Relaxed structures from a DFT study of these cases:
- an O vacancy with added N near the interface of amorphous SiO2 on amorphous InGaZnO4 (model 2)
- an O vacancy near the interface of amorphous SiO2 on amorphous InGaZnO4 (model 2)

They can include metastable forms and reference structures, such as a clean host or a free molecule. Learned potentials proposed many of the starting structures, and made any amorphous part.

A periodic cell (Ga20In20NO149Si35Zn20, charge +1), relaxed in r2SCAN:
245
Lattice="11 0 0 0 11 0 0 0 26.7144" pbc="T T T"
In 10.989 9.002 0.041
In 8.414 5.796 0.112
O 3.507 9.04 0.126
Zn 9.025 1.133 0.226
O 6.991 1.454 0.162
Zn 10.722 3.492 0.607
O 7.239 3.961 0.571
O 6.712 6.918 0.754
O 6.766 9.481 0.925
Zn 5.875 0.179 0.958
O 9.738 10.509 0.991
Ga 2.532 10.493 1.082
Zn 2.661 7.543 1.223
O 9.721 7.759 1.267
Zn 2.356 2.528 1.7
O 3.94 6.229 1.719
O 4.214 0.02 1.79
O 9.543 2.387 1.815
O 1.449 9.141 1.813
O 1.011 4.043 2.02
O 1.604 0.826 2.141
O 9.069 5.306 2.122
In 8.479 9.182 2.241
Zn 10.55 0.686 2.431
Zn 10.689 6.527 2.362
In 7.873 3.413 2.588
In 5.707 6.65 2.595
O 3.517 3.299 2.966
O 1.46 6.797 2.967
In 2.808 5.209 3.196
O 6.569 1.969 3.352
O 7.445 7.625 3.467
Ga 4.522 10.237 3.458
O 8.902 10.778 3.525
Ga 1.629 8.546 3.638
O 6.72 5.049 3.651
In 0.014 3.543 3.764
Ga 8.463 5.96 3.846
O 3.522 8.724 3.766
O 6.304 10.154 3.835
Zn 4.786 2.361 4.024
Zn 1.878 0.752 4.201
O 0.142 1.582 4.28
Ga 7.345 0.627 4.379
O 9.117 4.024 4.413
O 10.027 6.722 4.445
O 3.801 0.601 4.479
O 4.386 6.225 4.463
O 0.879 9.951 4.607
Zn 10.026 0.06 5.146
O 1.497 4.571 5.088
Zn 6.824 8.646 5.142
Ga 5.692 5.113 5.326
Ga 3.68 7.657 5.532
O 4.532 3.604 5.622
O 1.762 7.725 5.594
O 8.548 1.302 5.651
Ga 2.726 3.573 6.15
In 0.203 6.251 6.106
O 6.608 6.718 6.121
O 4.966 8.965 6.086
O 8.237 9.566 6.123
O 6.063 0.976 6.296
O 2.389 1.739 6.377
In 8.99 3.196 6.42
O 7.005 4.21 6.403
Ga 1.025 9.415 6.447
In 4.209 0.08 6.512
O 10.911 10.905 6.911
O 9.505 5.234 7.11
O 3.937 6.577 7.141
Zn 6.057 2.717 7.235
Zn 7.734 0.362 7.278
Ga 7.716 5.774 7.294
O 2.607 9.888 7.263
Ga 0.841 1.394 7.401
O 10.835 2.924 7.446
Zn 5.55 7.663 7.536
O 10.808 8.303 7.478
Ga 8.992 8.84 7.59
O 2.712 4.034 7.928
O 7.956 2.244 8.153
O 0.97 6.048 8.151
O 8.206 7.36 8.332
Ga 2.84 5.868 8.42
O 4.414 0.503 8.699
Zn 0.022 4.41 8.699
Zn 3.251 2.358 8.824
O 8.232 10.097 8.809
O 5.273 3.129 8.97
O 7.036 5.324 9.046
O 1.613 1.233 9.083
In 3.497 9.633 9.108
Ga 0.553 7.752 9.216
O 5.271 8.463 9.211
O 2.471 7.656 9.508
Ga 8.6 2.675 9.801
Ga 8.633 6.16 9.811
Ga 5.553 4.708 9.911
Zn 9.7 10.602 10.007
O 9.395 4.379 10.129
O 3.764 5.496 10.113
O 0.309 9.491 10.122
O 9.972 1.507 10.188
O 10.294 6.961 10.281
In 5.391 1.488 10.362
In 6.906 8.967 10.363
Ga 0.718 2.032 10.452
O 1.059 3.874 10.575
O 3.523 2.355 10.837
O 7.359 2.12 11.097
Ga 3.631 7.351 11.081
O 7.812 7.144 11.163
O 3.253 9.508 11.181
Ga 2.949 4.005 11.4
O 5.904 10.693 11.363
O 8.605 9.772 11.533
In 1.397 10.194 11.724
N 5.838 4.758 11.796
Zn 10.675 4.76 11.794
O 5.269 7.944 11.963
O 1.022 1.194 12.067
In 9.587 7.978 12.196
In 7.556 0.392 12.527
O 4.562 4.409 12.458
O 2.786 6.833 12.602
Zn 7.008 3.457 12.676
In 6.696 6.474 12.848
O 10.522 6.284 12.918
In 4.524 9.718 12.88
O 2.121 4.108 13.059
O 0.457 8.965 13.293
O 6.328 1.916 13.542
O 10.251 3.542 13.494
O 8.043 4.859 13.604
Zn 1.131 6.9 13.579
In 0.975 2.423 13.717
O 2.59 10.322 13.692
O 9.094 0.707 13.767
O 8.121 7.768 13.826
In 3.526 5.366 14.068
O 5.794 10.573 14.228
O 5.376 6.382 14.503
Si 1.258 9.839 14.477
Si 9.194 4.208 14.561
Si 5.75 1.096 14.819
O 0.309 0.095 14.879
Si 9.663 0.046 15.094
O 4.263 1.616 15.2
O 2.17 6.506 15.274
O 8.364 3.103 15.415
Si 8.216 8.223 15.382
O 9.105 9.564 15.373
O 1.817 2.692 15.475
O 9.948 5.063 15.742
O 4.069 8.306 15.69
Si 5.388 7.358 15.811
O 1.512 8.972 15.796
O 6.673 8.307 15.905
O 6.718 1.218 16.113
Si 3.278 2.572 16.054
O 4.015 4.104 16.082
Si 2.578 7.81 16.161
O 9.356 0.902 16.422
O 8.929 7.267 16.449
Si 8.123 1.941 16.5
O 5.202 6.328 17.045
Si 9.481 5.893 17.071
Si 4.748 4.819 17.405
O 3.121 2.049 17.555
O 2.605 7.608 17.735
O 6.013 3.946 17.84
O 8.328 5.132 17.915
O 8.115 2.5 18.009
O 10.64 6.256 18.143
O 0.766 0.809 18.36
Si 7.488 3.893 18.523
O 3.696 4.857 18.61
Si 2.029 1.817 18.716
O 1.384 3.207 19.225
O 9.926 9.795 19.24
Si 2.63 7.954 19.313
Si 10.887 0.095 19.541
O 3.07 9.477 19.591
Si 10.897 6.586 19.724
O 2.954 1.13 19.855
O 1.171 7.566 19.864
O 7.436 3.902 20.134
Si 3.831 5.431 20.131
O 3.695 7.03 20.073
O 9.928 1.165 20.317
O 9.705 7.45 20.421
O 0.14 5.166 20.49
Si 2.606 10.71 20.539
Si 1.264 3.998 20.635
Si 9.318 9.017 20.581
O 1.006 10.616 20.625
O 5.28 5.18 20.718
O 7.721 9.078 20.93
O 2.674 4.716 20.991
Si 6.526 4.426 21.376
Si 9.401 0.615 21.761
O 0.996 2.876 21.772
O 9.847 10.008 21.809
O 7.779 0.559 21.861
O 3.225 10.715 22.002
O 5.921 3.202 22.247
Si 7.245 10.034 22.185
O 7.322 5.467 22.289
O 5.65 9.9 22.275
O 10.037 1.538 22.918
Si 4.441 10.648 23.036
Si 0.465 2.271 23.166
O 9.601 4.985 23.423
O 8.8 7.411 23.373
O 4.999 1.081 23.522
Si 8.248 5.887 23.542
Si 5.371 2.639 23.64
O 7.842 9.75 23.677
O 1.374 1.214 24.019
O 3.989 3.355 24.179
O 0.468 3.475 24.231
O 0.928 5.999 24.285
O 3.877 9.881 24.332
Si 8.855 8.685 24.371
Si 10.767 4.886 24.508
O 6.514 2.896 24.774
O 3.213 7.327 24.8
O 10.301 9.178 24.827
O 7.558 5.669 24.959
Si 2.053 6.355 25.389
Si 3.991 8.646 25.352
O 5.573 8.318 25.452
Si 1.201 1.256 25.643
Si 3.475 3.508 25.704
O 8.147 8.238 25.794
O 2.756 4.94 25.909
O 10.232 4.897 26.064
O 10.784 1.816 26.204
O 2.387 2.345 26.244
O 1.522 10.793 26.252
Si 6.382 2.925 26.389
Si 6.725 8.259 26.549
O 1.301 7.128 26.598
O 4.766 3.163 26.672

A periodic cell (Ga20In20NO149Si35Zn20, charge +2, net moment 1 μB), relaxed in r2SCAN:
245
Lattice="11 0 0 0 11 0 0 0 26.7144" pbc="T T T"
In 10.987 8.992 0.029
In 8.411 5.786 0.105
O 3.516 9.036 0.126
Zn 9.02 1.122 0.213
O 6.989 1.447 0.164
Zn 10.722 3.483 0.595
O 7.24 3.952 0.572
O 6.719 6.911 0.756
Zn 5.861 0.166 0.938
O 6.753 9.47 0.93
O 9.729 10.498 0.984
Ga 2.533 10.481 1.067
Zn 2.667 7.538 1.212
O 9.726 7.748 1.263
Zn 2.358 2.524 1.674
O 3.936 6.225 1.726
O 4.206 0.021 1.794
O 9.554 2.382 1.831
O 1.458 9.13 1.815
O 1.012 4.042 2.011
O 1.588 0.822 2.119
O 9.068 5.297 2.123
In 8.478 9.165 2.227
Zn 10.696 6.504 2.338
Zn 10.54 0.669 2.413
In 7.869 3.406 2.583
In 5.707 6.646 2.588
O 3.498 3.28 2.973
O 1.449 6.779 2.986
In 2.803 5.195 3.191
O 6.564 1.965 3.359
O 7.439 7.622 3.471
Ga 4.509 10.235 3.458
O 8.899 10.759 3.522
O 6.719 5.044 3.647
Ga 1.624 8.529 3.633
In 0.005 3.512 3.736
Ga 8.463 5.958 3.837
O 3.514 8.722 3.794
O 6.284 10.142 3.854
Zn 4.774 2.346 4.015
Zn 1.865 0.706 4.135
O 0.161 1.569 4.308
Ga 7.345 0.609 4.357
O 9.123 4.011 4.417
O 3.768 0.595 4.484
O 4.377 6.214 4.47
O 10.013 6.723 4.459
O 0.864 9.926 4.605
Zn 10.027 0.056 5.138
O 1.491 4.54 5.102
Zn 6.809 8.636 5.146
Ga 5.692 5.106 5.312
Ga 3.675 7.647 5.54
O 8.531 1.28 5.646
O 4.536 3.592 5.63
O 1.754 7.71 5.613
In 0.213 6.216 6.076
O 6.601 6.707 6.127
O 4.954 8.95 6.131
O 8.208 9.556 6.148
Ga 2.731 3.568 6.169
O 6.037 0.944 6.298
In 8.987 3.167 6.407
O 7.011 4.198 6.39
Ga 1.009 9.392 6.444
In 4.177 0.068 6.515
O 2.45 1.737 6.51
O 10.903 10.89 6.911
O 9.508 5.206 7.128
Zn 6.034 2.698 7.162
O 3.928 6.567 7.157
Zn 7.707 0.335 7.265
Ga 7.719 5.757 7.276
O 2.577 9.876 7.283
Ga 0.838 1.363 7.422
O 10.815 2.882 7.475
O 10.79 8.305 7.504
Zn 5.546 7.639 7.556
Ga 8.977 8.825 7.6
O 2.7 4.038 7.95
O 0.948 6.042 8.144
O 7.936 2.214 8.151
O 8.183 7.342 8.339
Ga 2.813 5.868 8.418
O 4.4 0.443 8.726
Zn 10.96 4.423 8.652
Zn 3.213 2.314 8.796
O 8.207 10.072 8.834
O 5.254 3.076 8.907
O 7.016 5.302 9.034
O 1.571 1.2 9.135
In 3.497 9.575 9.098
Ga 0.528 7.728 9.213
O 5.237 8.357 9.285
O 2.445 7.626 9.525
Ga 8.569 2.673 9.786
Ga 5.51 4.655 9.804
Ga 8.603 6.143 9.807
Zn 9.671 10.598 10.028
O 9.369 4.368 10.131
O 3.771 5.468 10.116
O 9.918 1.502 10.24
O 0.244 9.436 10.204
In 5.378 1.467 10.332
O 10.274 6.916 10.275
In 6.904 8.957 10.359
Ga 0.662 2.042 10.463
O 1.039 3.88 10.606
O 3.553 2.4 10.82
O 7.308 2.204 11.115
Ga 3.651 7.363 11.087
O 7.8 7.123 11.175
O 3.262 9.443 11.2
Ga 2.89 4.023 11.343
O 5.894 10.692 11.361
O 8.573 9.766 11.559
In 1.42 10.216 11.702
N 5.815 4.761 11.759
Zn 10.643 4.802 11.762
O 5.286 7.923 12.036
O 1.026 1.204 12.066
In 9.629 7.998 12.156
O 4.677 4.458 12.396
In 7.513 0.376 12.561
O 2.814 6.693 12.564
Zn 7.142 3.437 12.707
O 10.558 6.311 12.905
In 6.76 6.524 12.908
In 4.534 9.722 12.907
O 2.265 4.019 13.082
O 0.511 8.97 13.291
O 6.287 1.976 13.539
O 10.3 3.586 13.505
O 8.086 4.882 13.546
Zn 1.17 6.941 13.559
O 9.087 0.765 13.735
In 0.998 2.413 13.726
O 2.616 10.368 13.68
O 8.202 7.774 13.84
In 3.516 5.331 14.138
O 5.84 10.62 14.208
O 5.397 6.324 14.506
Si 1.286 9.873 14.467
Si 9.236 4.255 14.557
O 0.314 0.126 14.831
Si 5.754 1.14 14.829
Si 9.668 0.102 15.062
O 4.259 1.615 15.226
O 2.17 6.545 15.267
O 8.36 3.162 15.377
Si 8.252 8.261 15.39
O 9.084 9.635 15.356
O 1.812 2.708 15.494
O 4.094 8.3 15.632
O 9.94 5.133 15.736
Si 5.403 7.342 15.796
O 1.554 9.026 15.794
O 6.688 8.291 15.859
O 6.745 1.269 16.1
Si 3.27 2.573 16.079
O 4.012 4.111 16.087
Si 2.6 7.845 16.156
O 9.391 0.981 16.38
Si 8.148 2.003 16.481
O 8.976 7.348 16.482
O 5.197 6.338 17.041
Si 9.484 5.946 17.088
Si 4.748 4.829 17.42
O 3.122 2.061 17.579
O 2.651 7.648 17.725
O 6.017 3.958 17.837
O 8.301 5.195 17.893
O 8.154 2.564 17.983
O 10.651 6.256 18.157
O 0.766 0.825 18.369
Si 7.496 3.937 18.52
O 3.69 4.872 18.613
Si 2.024 1.831 18.741
O 1.384 3.227 19.237
O 9.923 9.808 19.239
Si 2.651 7.976 19.314
Si 10.886 0.105 19.55
O 3.084 9.497 19.596
Si 10.911 6.601 19.738
O 1.188 7.581 19.844
O 2.949 1.147 19.879
O 7.452 3.929 20.127
Si 3.834 5.444 20.14
O 3.708 7.043 20.072
O 9.929 1.176 20.322
O 9.72 7.466 20.427
O 0.151 5.187 20.509
Si 9.319 9.03 20.584
O 1.007 10.616 20.626
Si 2.607 10.72 20.552
Si 1.269 4.013 20.651
O 5.288 5.183 20.704
O 7.723 9.083 20.928
O 2.682 4.73 21.003
Si 6.534 4.438 21.375
Si 9.395 0.626 21.764
O 0.998 2.889 21.782
O 9.846 10.021 21.812
O 7.773 0.565 21.86
O 3.217 10.715 22.018
O 5.932 3.212 22.244
Si 7.241 10.038 22.182
O 7.323 5.484 22.286
O 5.645 9.9 22.268
O 10.03 1.549 22.922
Si 4.445 10.652 23.038
Si 0.46 2.275 23.169
O 9.595 4.982 23.426
O 8.807 7.414 23.377
O 5.008 1.086 23.513
Si 8.248 5.894 23.542
Si 5.378 2.642 23.633
O 7.835 9.752 23.675
O 1.369 1.212 24.017
O 3.994 3.355 24.174
O 0.465 3.473 24.244
O 0.923 5.999 24.285
O 3.892 9.89 24.342
Si 8.853 8.692 24.369
Si 10.763 4.885 24.508
O 6.517 2.895 24.774
O 3.205 7.332 24.797
O 10.298 9.192 24.823
O 7.552 5.675 24.957
Si 3.993 8.643 25.347
Si 2.052 6.352 25.384
O 5.571 8.299 25.45
Si 1.198 1.248 25.638
Si 3.476 3.505 25.696
O 8.149 8.246 25.797
O 2.757 4.938 25.906
O 10.231 4.896 26.068
O 10.781 1.804 26.21
O 2.385 2.34 26.241
O 1.519 10.784 26.245
Si 6.379 2.918 26.387
Si 6.724 8.251 26.544
O 1.301 7.121 26.6
O 4.764 3.156 26.671

A periodic cell (Ga20In20NO149Si35Zn20, charge +3, net moment 2 μB), relaxed in r2SCAN:
245
Lattice="11 0 0 0 11 0 0 0 26.7144" pbc="T T T"
In 8.366 5.743 0.068
In 0.017 9.004 0.074
O 3.514 9.05 0.142
Zn 9.007 1.175 0.219
O 6.979 1.444 0.172
Zn 10.719 3.506 0.589
O 7.221 3.941 0.576
O 6.713 6.897 0.765
Zn 5.848 0.148 0.904
O 6.754 9.461 0.935
Ga 2.537 10.499 1.089
O 9.717 10.56 1.054
Zn 2.67 7.547 1.217
O 9.746 7.834 1.328
Zn 2.331 2.534 1.664
O 3.926 6.215 1.718
O 4.213 0.035 1.801
O 9.549 2.398 1.829
O 1.462 9.152 1.83
O 1.001 4.056 2.007
O 9.062 5.326 2.101
O 1.588 0.832 2.166
Zn 10.687 6.523 2.344
In 8.429 9.162 2.273
Zn 10.539 0.696 2.478
In 7.866 3.411 2.586
In 5.695 6.628 2.588
O 3.443 3.271 3.001
O 1.449 6.8 2.975
In 2.785 5.206 3.183
O 6.562 1.99 3.393
Ga 4.543 10.224 3.449
O 7.425 7.616 3.479
O 8.953 10.79 3.513
O 6.721 5.041 3.642
Ga 1.631 8.544 3.643
In 0.01 3.53 3.742
Ga 8.462 5.959 3.832
O 3.532 8.721 3.784
O 6.337 10.149 3.835
Zn 4.758 2.355 3.992
Zn 1.883 0.761 4.243
O 0.109 1.552 4.254
O 9.12 4.016 4.405
O 3.82 0.578 4.489
Ga 7.264 0.659 4.463
O 4.38 6.201 4.462
O 10.014 6.721 4.453
O 0.866 9.943 4.624
O 1.482 4.559 5.084
Zn 6.834 8.626 5.156
Zn 9.994 10.964 5.185
Ga 5.695 5.098 5.31
Ga 3.692 7.639 5.529
O 4.545 3.574 5.63
O 1.772 7.718 5.599
O 8.572 1.268 5.657
Ga 2.723 3.561 6.13
In 0.213 6.236 6.084
O 6.607 6.704 6.119
O 4.988 8.945 6.105
O 8.311 9.547 6.074
O 6.103 0.924 6.259
O 2.352 1.727 6.324
In 8.997 3.19 6.402
O 7.019 4.196 6.381
In 4.229 0.034 6.506
Ga 1.038 9.393 6.454
O 10.914 10.894 6.916
O 9.511 5.224 7.119
O 3.94 6.563 7.143
Zn 6.04 2.7 7.154
Zn 7.767 0.369 7.315
Ga 7.723 5.762 7.276
O 2.611 9.878 7.274
Ga 0.838 1.392 7.396
O 10.817 2.908 7.455
O 10.816 8.296 7.485
Zn 5.555 7.63 7.554
Ga 9.005 8.818 7.58
O 2.71 4.017 7.911
O 7.946 2.237 8.144
O 0.965 6.038 8.143
O 8.182 7.357 8.326
Ga 2.83 5.853 8.406
O 4.423 0.464 8.685
Zn 10.975 4.426 8.666
Zn 3.248 2.351 8.819
O 8.239 10.081 8.792
O 5.273 3.075 8.9
O 7.028 5.308 9.028
O 1.612 1.245 9.081
In 3.507 9.595 9.11
Ga 0.555 7.738 9.214
O 5.264 8.406 9.247
O 2.47 7.624 9.514
Ga 8.588 2.68 9.79
Ga 5.526 4.655 9.805
Ga 8.617 6.155 9.804
Zn 9.698 10.592 10.015
O 9.388 4.379 10.122
O 3.781 5.454 10.094
O 0.309 9.48 10.132
O 9.948 1.503 10.189
In 5.398 1.467 10.337
O 10.269 6.967 10.262
Ga 0.692 2.034 10.442
In 6.915 8.95 10.354
O 1.054 3.876 10.595
O 3.574 2.401 10.82
O 7.328 2.2 11.108
Ga 3.635 7.349 11.094
O 7.794 7.115 11.173
O 3.267 9.442 11.198
O 5.902 10.682 11.346
Ga 2.898 4.021 11.356
O 8.591 9.761 11.527
In 1.418 10.199 11.71
N 5.817 4.747 11.758
Zn 10.651 4.763 11.783
O 1.039 1.195 12.044
O 5.275 7.907 12.017
In 9.616 7.982 12.175
O 4.674 4.458 12.39
O 2.797 6.648 12.548
In 7.511 0.357 12.563
Zn 7.145 3.424 12.722
O 10.557 6.293 12.893
In 6.752 6.51 12.908
In 4.533 9.704 12.912
O 2.265 3.99 13.088
O 0.499 8.953 13.279
O 6.272 1.96 13.522
O 10.304 3.571 13.503
O 8.096 4.878 13.533
Zn 1.163 6.914 13.568
O 9.094 0.756 13.716
In 0.995 2.381 13.728
O 2.607 10.343 13.676
O 8.185 7.775 13.833
In 3.509 5.302 14.155
O 5.845 10.608 14.196
O 5.386 6.314 14.498
Si 1.275 9.853 14.464
Si 9.238 4.248 14.555
O 0.309 0.113 14.816
Si 5.749 1.129 14.823
Si 9.662 0.097 15.053
O 4.255 1.594 15.227
O 2.165 6.529 15.264
O 9.068 9.634 15.344
O 8.351 3.155 15.361
Si 8.242 8.257 15.388
O 1.805 2.68 15.495
O 4.083 8.29 15.623
O 9.94 5.124 15.734
Si 5.392 7.33 15.794
O 1.536 9.004 15.788
O 6.679 8.276 15.857
O 6.748 1.259 16.086
Si 3.261 2.547 16.086
O 4 4.09 16.088
Si 2.592 7.832 16.155
O 9.393 0.983 16.365
Si 8.145 2 16.473
O 8.982 7.343 16.466
O 5.18 6.322 17.032
Si 9.476 5.94 17.084
Si 4.735 4.814 17.421
O 3.112 2.04 17.585
O 2.644 7.641 17.723
O 6.004 3.943 17.835
O 8.278 5.194 17.872
O 8.152 2.564 17.973
O 10.63 6.248 18.166
O 0.752 0.816 18.385
Si 7.487 3.934 18.51
O 3.679 4.864 18.614
Si 2.014 1.82 18.752
O 1.378 3.22 19.242
Si 2.637 7.973 19.312
O 9.907 9.802 19.263
Si 10.873 0.098 19.566
O 3.068 9.494 19.595
Si 10.9 6.596 19.745
O 1.172 7.582 19.839
O 2.936 1.14 19.895
O 7.45 3.934 20.118
Si 3.826 5.442 20.139
O 3.692 7.039 20.072
O 9.916 1.167 20.343
O 9.712 7.457 20.448
O 0.15 5.184 20.516
Si 9.311 9.021 20.607
O 0.992 10.608 20.643
Si 2.592 10.709 20.561
Si 1.267 4.009 20.653
O 5.287 5.195 20.696
O 2.682 4.721 21.008
O 7.715 9.07 20.958
Si 6.54 4.464 21.361
Si 9.389 0.619 21.787
O 0.994 2.887 21.79
O 9.835 10.011 21.842
O 7.768 0.557 21.897
O 3.198 10.69 22.03
O 7.344 5.529 22.246
Si 7.23 10.031 22.202
O 5.947 3.253 22.26
O 5.635 9.899 22.288
O 10.028 1.545 22.942
Si 4.432 10.662 23.04
Si 0.457 2.276 23.174
O 9.592 4.973 23.419
O 8.864 7.416 23.416
O 4.986 1.109 23.485
Si 8.257 5.902 23.519
Si 5.368 2.66 23.626
O 7.807 9.731 23.706
O 1.365 1.214 24.031
O 3.986 3.371 24.182
O 0.468 3.476 24.252
O 0.91 6.013 24.294
Si 8.842 8.698 24.4
O 3.899 9.921 24.372
Si 10.759 4.888 24.501
O 6.5 2.887 24.783
O 3.191 7.354 24.811
O 7.523 5.67 24.917
O 10.259 9.265 24.897
Si 2.041 6.366 25.39
Si 3.989 8.66 25.357
O 5.565 8.299 25.466
Si 1.185 1.257 25.646
Si 3.462 3.517 25.699
O 8.151 8.209 25.821
O 2.742 4.95 25.915
O 10.212 4.906 26.06
O 10.768 1.815 26.219
O 2.369 2.352 26.256
O 1.499 10.798 26.28
Si 6.355 2.91 26.389
O 1.289 7.136 26.612
Si 6.719 8.235 26.555
O 4.744 3.158 26.683

A periodic cell (Ga20In20NO149Si35Zn20, charge +1, net moment 2 μB), relaxed in r2SCAN:
245
Lattice="11 0 0 0 11 0 0 0 26.7144" pbc="T T T"
In 8.367 5.74 0.059
In 0.005 9.044 0.1
Zn 9.01 1.191 0.242
O 6.974 1.437 0.172
O 3.527 9.067 0.17
O 7.236 3.931 0.543
Zn 10.725 3.529 0.616
O 6.709 6.889 0.748
Zn 5.875 0.141 0.949
O 6.8 9.467 0.917
Ga 2.551 10.529 1.128
O 9.722 10.586 1.063
Zn 2.663 7.571 1.243
O 9.752 7.87 1.353
Zn 2.349 2.561 1.708
O 3.951 6.238 1.683
O 4.234 0.058 1.818
O 9.543 2.418 1.801
O 1.442 9.194 1.834
O 1.016 4.082 2.018
O 9.074 5.345 2.077
O 1.627 0.862 2.192
Zn 10.706 6.557 2.349
In 8.457 9.223 2.304
Zn 10.578 0.752 2.478
In 7.894 3.442 2.59
In 5.714 6.65 2.583
O 1.487 6.845 2.938
O 3.503 3.32 2.985
In 2.827 5.25 3.18
O 6.606 2.027 3.408
O 7.459 7.642 3.461
Ga 4.588 10.263 3.478
O 9.004 10.85 3.548
O 6.756 5.072 3.632
Ga 1.618 8.594 3.649
O 3.532 8.772 3.718
In 0.068 3.612 3.8
Ga 8.494 5.988 3.825
O 6.407 10.203 3.756
Zn 4.802 2.405 4.013
O 0.141 1.628 4.249
Zn 1.926 0.853 4.312
O 9.148 4.06 4.396
O 4.436 6.257 4.405
O 10.068 6.732 4.419
O 3.883 0.621 4.515
Ga 7.31 0.702 4.498
O 0.882 10.02 4.632
O 1.54 4.655 5.07
Zn 6.904 8.665 5.132
Zn 10.059 0.014 5.194
Ga 5.733 5.149 5.316
Ga 3.726 7.722 5.442
O 1.794 7.79 5.537
O 4.576 3.644 5.606
O 8.659 1.311 5.676
O 5.053 9.019 5.952
O 8.405 9.553 6.022
Ga 2.764 3.637 6.123
In 0.242 6.338 6.122
O 6.642 6.74 6.112
O 6.212 0.96 6.231
O 2.327 1.823 6.235
In 9.047 3.267 6.413
O 7.058 4.232 6.372
In 4.334 0.053 6.526
Ga 1.102 9.473 6.472
O 10.989 10.99 6.92
O 3.971 6.684 7.011
O 9.555 5.319 7.101
Zn 6.129 2.726 7.223
Ga 7.748 5.81 7.297
O 2.697 9.899 7.257
Zn 7.868 0.435 7.357
Ga 0.889 1.511 7.409
O 10.884 3.039 7.427
O 10.876 8.335 7.44
Zn 5.562 7.738 7.499
Ga 9.053 8.846 7.567
O 2.791 4.125 7.884
O 8.025 2.311 8.126
O 1.057 6.105 8.174
Ga 2.955 5.974 8.345
O 8.198 7.413 8.328
O 4.428 0.632 8.576
Zn 0.024 4.508 8.712
O 8.366 10.138 8.751
Zn 3.34 2.523 8.861
O 5.377 3.081 8.946
O 7.194 5.249 9.027
O 5.416 8.777 9.025
O 1.675 1.447 9.073
Ga 0.654 7.831 9.227
In 3.529 9.732 9.181
O 2.562 7.766 9.531
Ga 8.593 2.716 9.822
O 4.167 5.794 9.767
Ga 8.702 6.186 9.804
Ga 5.639 4.665 9.861
O 0.486 9.591 10.022
Zn 9.807 10.574 10.024
O 9.957 1.512 10.129
O 9.481 4.395 10.152
O 10.315 7.08 10.219
In 6.981 8.939 10.342
In 5.296 1.372 10.414
Ga 0.686 1.99 10.509
O 3.705 2.667 10.832
O 1.032 3.819 10.808
O 7.35 2.155 11.101
Ga 3.705 7.096 11.118
O 3.47 10.607 11.058
O 7.875 7.125 11.173
O 6.079 10.651 11.315
O 8.709 9.738 11.509
Ga 2.721 3.914 11.658
N 5.959 4.737 11.725
In 1.55 10.114 11.736
O 5.307 7.92 11.834
Zn 10.557 4.657 11.933
O 0.904 1.107 12.089
O 3.072 5.666 12.227
In 9.654 7.944 12.241
O 2.701 8.258 12.266
In 7.631 0.401 12.449
Zn 6.852 3.383 12.736
O 10.794 6.304 12.828
In 6.673 6.448 12.797
In 4.377 9.669 12.762
Zn 1.464 7.064 13.186
O 0.303 9.061 13.296
O 2.571 3.424 13.424
O 6.208 1.799 13.516
O 8.089 4.726 13.543
O 10.343 3.455 13.611
O 9.005 0.714 13.845
O 8.16 7.598 13.826
O 2.441 10.489 13.789
In 0.947 2.09 13.898
O 5.598 10.452 14.209
In 3.454 5.074 14.286
O 5.257 6.242 14.425
Si 1.139 9.854 14.484
Si 9.175 4.081 14.588
Si 5.621 0.962 14.79
O 0.178 0.074 14.997
O 2.167 6.517 15.075
O 4.168 1.53 15.246
Si 9.534 10.983 15.152
O 8.978 9.493 15.344
O 8.292 3.01 15.433
Si 8.173 8.107 15.366
O 1.649 2.466 15.735
Si 5.296 7.243 15.734
O 4.025 8.248 15.651
O 9.862 4.989 15.767
O 6.609 8.143 15.815
O 1.434 8.919 15.757
O 6.609 1.12 16.077
Si 2.517 7.771 16.067
Si 3.17 2.404 16.153
O 3.88 3.98 16.164
O 9.205 0.788 16.503
Si 7.991 1.849 16.512
O 8.885 7.222 16.491
O 5.095 6.218 16.973
Si 9.399 5.821 17.086
Si 4.651 4.739 17.442
O 2.526 7.502 17.643
O 3.169 1.942 17.686
O 5.913 3.874 17.87
O 8.22 5.068 17.899
O 7.983 2.422 18.019
O 10.546 6.155 18.179
O 0.746 0.774 18.427
Si 7.398 3.831 18.526
O 3.628 4.826 18.661
Si 2.019 1.762 18.804
Si 2.558 7.912 19.211
O 1.397 3.178 19.273
O 9.861 9.768 19.283
O 2.976 9.449 19.466
Si 10.851 0.047 19.583
Si 10.843 6.538 19.734
O 1.112 7.53 19.794
O 2.891 1.073 19.987
O 3.632 7.038 20.023
O 7.37 3.874 20.135
Si 3.791 5.447 20.159
O 9.92 1.129 20.376
O 0.124 5.139 20.526
O 9.675 7.414 20.46
Si 2.552 10.596 20.542
Si 9.286 8.981 20.629
Si 1.26 3.984 20.671
O 5.258 5.246 20.729
O 0.955 10.505 20.653
O 2.657 4.728 21.046
O 7.694 9.044 20.995
Si 6.499 4.464 21.37
Si 9.393 0.584 21.819
O 0.989 2.858 21.803
O 7.771 0.536 21.932
O 9.817 9.97 21.866
O 3.186 10.465 21.995
O 7.358 5.503 22.233
Si 7.237 10.01 22.247
O 5.88 3.272 22.269
O 5.646 9.879 22.344
O 10.041 1.512 22.97
Si 4.394 10.617 23.03
Si 0.464 2.262 23.197
O 4.856 1.122 23.378
O 9.617 4.973 23.407
O 8.859 7.401 23.402
Si 8.267 5.882 23.51
Si 5.301 2.644 23.617
O 7.827 9.715 23.743
O 1.384 1.213 24.052
O 3.949 3.381 24.197
O 0.482 3.48 24.25
O 0.93 6.019 24.298
Si 8.871 8.669 24.41
O 3.892 9.939 24.403
Si 10.777 4.894 24.502
O 6.449 2.809 24.766
O 3.204 7.368 24.831
O 7.531 5.627 24.899
O 10.287 9.224 24.896
Si 2.045 6.388 25.41
Si 3.998 8.675 25.39
O 5.579 8.325 25.471
Si 1.198 1.272 25.672
Si 3.455 3.537 25.725
O 8.17 8.153 25.815
O 2.742 4.971 25.933
O 10.223 4.913 26.053
O 10.777 1.834 26.217
O 2.372 2.372 26.273
O 1.52 10.818 26.303
Si 6.352 2.895 26.382
O 1.289 7.162 26.617
Si 6.741 8.236 26.556
O 4.75 3.18 26.686
